Relaxed surfaces of Pd3Te4 (P-3m1)

Miller indices refer to the conventional cell with roughly a = 4.1 Å, c = 11.1 Å. A slab's termination, or an adsorbate's site, needn't be the most stable one. Unless it was free, the lattice is the bulk crystal's, which may come from another functional.

A (0001) slab (3 Pd and 4 Te atoms), relaxed in RPBE:
7
Lattice="4.1312 0 0 -2.0656 3.5777 0 0 0 22.8788" pbc="T T F"
Te 0 2.385 7.096
Pd 0 0 8.435
Te 2.066 1.193 9.894
Pd 0 0 11.439
Te 0 2.385 12.985
Pd 0 0 14.443
Te 2.066 1.193 15.783

A (0001) slab with H added as an adsorbate (1 H, 9 Pd and 12 Te atoms), relaxed in RPBE with the first 12 atoms held:
22
Lattice="0 7.1554 0 -6.1967 3.5777 0 0 0 22.8788" pbc="T T F"
Te -4.131 2.385 5.846
Te 0 2.385 5.846
Te -2.066 5.963 5.846
Pd 0 0 7.185
Pd -2.066 3.578 7.185
Pd -4.131 7.155 7.185
Te -2.066 1.193 8.644
Te -4.131 4.77 8.644
Te 0 4.77 8.644
Pd 0 0 10.189
Pd -2.066 3.578 10.189
Pd -4.131 7.155 10.189
Te -4.13 2.384 11.574
Te -0.068 2.392 11.823
Te -2.106 6.018 11.823
Pd -6.169 3.562 13.184
Pd -2.185 3.62 13.218
Pd -4.228 7.238 13.218
H -1.151 0.664 14.382
Te -4.208 4.823 14.541
Te -0.084 4.811 14.541
Te -2.672 1.543 14.908

A (0001) slab (9 Pd and 12 Te atoms), relaxed in RPBE with the first 12 atoms held:
21
Lattice="0 7.1554 0 -6.1967 3.5777 0 0 0 22.8788" pbc="T T F"
Te -4.131 2.385 5.846
Te 0 2.385 5.846
Te -2.066 5.963 5.846
Pd 0 0 7.185
Pd -2.066 3.578 7.185
Pd -4.131 7.155 7.185
Te -2.066 1.193 8.644
Te -4.131 4.77 8.644
Te 0 4.77 8.644
Pd 0 0 10.189
Pd -2.066 3.578 10.189
Pd -4.131 7.155 10.189
Te -4.154 2.398 11.728
Te -0.021 2.399 11.728
Te -2.088 5.974 11.728
Pd -0.032 0.018 13.18
Pd -2.094 3.599 13.181
Pd -4.164 7.17 13.181
Te -2.102 1.214 14.524
Te -4.163 4.787 14.524
Te -0.03 4.79 14.524

A (0001) slab with CO added as an adsorbate (1 C, 1 O, 9 Pd and 12 Te atoms), relaxed in RPBE with the first 12 atoms held:
23
Lattice="0 7.1554 0 -6.1967 3.5777 0 0 0 22.8788" pbc="T T F"
Te -4.131 2.385 5.846
Te 0 2.385 5.846
Te -2.066 5.963 5.846
Pd 0 0 7.185
Pd -2.066 3.578 7.185
Pd -4.131 7.155 7.185
Te -2.066 1.193 8.644
Te -4.131 4.77 8.644
Te 0 4.77 8.644
Pd 0 0 10.189
Pd -2.066 3.578 10.189
Pd -4.131 7.155 10.189
Te 0 2.381 11.73
Te -2.065 5.959 11.73
Te -4.131 9.537 11.732
Pd -2.066 3.572 13.187
Pd -4.131 7.149 13.184
Pd 0 7.149 13.187
Te -4.131 4.766 14.527
Te 0.001 4.763 14.528
Te -2.066 8.341 14.528
C -4.131 4.743 19.076
O -4.131 5.677 19.73
